Relaxed point defects in Ca2CuO2Br (R-3m)

Each is one defect in a periodic cell, named by the atoms that it adds and removes. Nearby atoms may have rearranged, and its site needn't be the most stable one. Unless it was free, the lattice is the bulk crystal's, which may come from another functional.

Na in place of one Ca atom (Br8Ca15Cu8NaO16, charge -1), relaxed in r2SCAN:
48
Lattice="-9.4293 3.2664 0 -1.8859 -9.7992 0 3.7717 -2.1776 9.2461" pbc="T T T"
Cu -7.607 -6.491 0.02
Cu -3.715 -6.499 0.016
Cu -3.779 -0.059 0.023
O -1.889 -9.8 1.795
O -7.55 -6.523 1.831
O -3.773 -6.536 1.827
O -9.421 -3.271 1.791
O -5.649 -3.259 1.798
O -1.878 -3.274 1.797
O -7.552 0 1.799
O -3.779 0.012 1.834
Ca -3.769 -8.712 2.444
Ca -1.88 -5.457 2.429
Ca -9.443 -5.445 2.448
Ca -5.657 -5.443 2.41
Ca -7.541 -2.179 2.411
Ca -3.756 -2.17 2.431
Ca -0.002 -2.168 2.443
Ca -5.67 1.102 2.433
Br -5.66 -7.61 4.609
Br -1.882 -7.623 4.614
Br 0.004 -4.355 4.599
Br -7.534 -4.34 4.606
Br -3.78 -4.348 4.605
Br -5.666 -1.088 4.607
Br -1.878 -1.086 4.614
Br 1.878 -1.084 4.611
Ca -7.56 -6.528 6.808
Ca -3.762 -6.548 6.8
Ca -0.013 -6.539 6.813
Ca -5.669 -3.261 6.811
Ca -1.878 -3.236 6.804
Ca 1.871 -3.237 6.807
Ca -3.749 0.011 6.801
Na -1.888 -9.794 6.992
O -5.651 -5.435 7.417
O -1.894 -5.423 7.426
O 1.885 -5.43 7.422
O -3.788 -2.174 7.43
O -5.652 1.087 7.425
O -3.866 -8.65 7.476
O 0.097 -8.648 7.473
O -0.005 -2.282 7.479
Cu -5.65 -5.443 9.226
Cu -1.886 -5.427 9.233
Cu 1.889 -5.44 9.232
Cu -3.786 -2.175 9.236
Cu -5.652 1.086 9.232

Na in place of one Ca atom (Br8Ca15Cu8NaO16, charge +1), relaxed in r2SCAN:
48
Lattice="-9.4293 3.2664 0 -1.8859 -9.7992 0 3.7717 -2.1776 9.2461" pbc="T T T"
Cu -7.599 -6.501 0.028
Cu -3.723 -6.51 0.024
Cu -9.425 -3.277 0.003
Cu -5.651 -3.252 0.009
Cu -1.885 -3.264 0.01
Cu -3.775 -0.053 0.033
Cu -7.555 0.002 0.01
Cu -9.416 3.261 0.009
O -1.884 -9.8 1.802
O -7.544 -6.531 1.817
O -3.779 -6.545 1.813
O -9.425 -3.278 1.799
O -5.644 -3.265 1.804
O -1.879 -3.279 1.806
O -7.546 0.001 1.803
O -3.776 0.013 1.822
Ca -3.76 -8.721 2.495
Ca -9.437 -5.451 2.498
Ca -1.88 -5.46 2.482
Ca -5.658 -5.442 2.465
Ca -7.539 -2.181 2.456
Ca -3.754 -2.172 2.483
Ca 0.001 -2.169 2.486
Ca -5.67 1.096 2.488
Br -0.009 -10.879 4.632
Br -5.653 -7.62 4.625
Br -1.884 -7.629 4.636
Br -3.774 -4.357 4.625
Br 0.001 -4.354 4.621
Br -7.537 -4.35 4.621
Br -5.658 -1.1 4.628
Br -1.872 -1.082 4.631
Ca -7.554 -6.544 6.787
Ca -3.756 -6.546 6.787
Ca -0.015 -6.534 6.791
Ca -5.673 -3.272 6.803
Ca -1.883 -3.237 6.787
Ca 1.884 -3.239 6.791
Ca -3.75 -0.003 6.786
Na -1.887 -9.796 6.908
O -3.865 -8.655 7.506
O 0.102 -8.651 7.504
O -5.651 -5.449 7.454
O -1.891 -5.422 7.463
O 1.882 -5.431 7.463
O 0 -2.285 7.512
O -3.788 -2.181 7.464
O -5.643 1.08 7.463

Na in place of one Ca atom (Br8Ca15Cu8NaO16, atomic moments summing to 1 μB), relaxed in r2SCAN:
48
Lattice="-9.4293 3.2664 0 -1.8859 -9.7992 0 3.7717 -2.1776 9.2461" pbc="T T T"
Cu -7.595 -6.499 0.018
Cu -3.726 -6.505 0.017
Cu -3.777 -0.043 0.021
O -1.887 -9.797 1.79
O -7.543 -6.529 1.814
O -3.78 -6.54 1.813
O -9.427 -3.274 1.79
O -5.646 -3.26 1.792
O -1.884 -3.274 1.796
O -7.548 0.004 1.792
O -3.777 0.019 1.816
Ca -1.876 -5.451 2.447
Ca -5.658 -5.429 2.441
Ca -7.543 -2.177 2.415
Ca -0.003 -2.172 2.446
Ca -3.758 -8.718 2.471
Ca -9.442 -5.442 2.466
Ca -3.758 -2.174 2.45
Ca -5.679 1.093 2.463
Br -0.007 -10.879 4.611
Br -5.656 -7.613 4.61
Br -1.888 -7.625 4.619
Br -3.777 -4.353 4.608
Br -0.001 -4.353 4.602
Br -7.543 -4.346 4.608
Br -5.662 -1.088 4.608
Br -1.878 -1.083 4.611
Ca -7.555 -6.535 6.792
Ca -3.759 -6.537 6.792
Ca -0.015 -6.526 6.797
Ca -5.675 -3.265 6.81
Ca -1.886 -3.235 6.787
Ca 1.881 -3.241 6.792
Ca -3.753 -0.001 6.784
Na -1.884 -9.792 6.912
O -5.654 -5.443 7.425
O -1.892 -5.417 7.432
O 1.879 -5.427 7.432
O -3.788 -2.176 7.433
O -5.646 1.084 7.432
O -3.861 -8.655 7.49
O 0.094 -8.648 7.49
O -0.003 -2.272 7.493
Cu -5.655 -5.45 9.229
Cu -1.881 -5.425 9.233
Cu 1.883 -5.438 9.236
Cu -3.783 -2.173 9.234
Cu -5.649 1.087 9.233
